Relaxed crystal structures

Tl2PbMgTe4 (I-42m), relaxed in r2SCAN+rVV10:
{"group": "I-42m", "cell": {"a": 8.524, "c": 7.217}, "sites": [["Tl", "4c", 0, 0.5, 0], ["Mg", "2a", 0, 0, 0], ["Pb", "2b", 0, 0, 0.5], ["Te", "8i", 0.1837, 0.1837, 0.2453]]}

Tl2CdSnTe4 (I-42m), relaxed in PBEsol:
{"group": "I-42m", "cell": {"a": 8.39, "c": 7.107}, "sites": [["Tl", "4c", 0, 0.5, 0], ["Cd", "2a", 0, 0, 0], ["Sn", "2b", 0, 0, 0.5], ["Te", "8i", 0.1849, 0.1849, 0.2567]]}

Tl2CdTiTe4 (I-42m), relaxed in r2SCAN+rVV10:
{"group": "I-42m", "cell": {"a": 8.617, "c": 6.891}, "sites": [["Tl", "4c", 0, 0.5, 0], ["Cd", "2a", 0, 0, 0], ["Ti", "2b", 0, 0, 0.5], ["Te", "8i", 0.1746, 0.1746, 0.2762]]}

Tl2CaThTe4 (I-42m), relaxed in r2SCAN+rVV10:
{"group": "I-42m", "cell": {"a": 8.179, "c": 8.049}, "sites": [["Tl", "4c", 0, 0.5, 0], ["Ca", "2a", 0, 0, 0], ["Th", "2b", 0, 0, 0.5], ["Te", "8i", 0.202, 0.202, 0.2551]]}
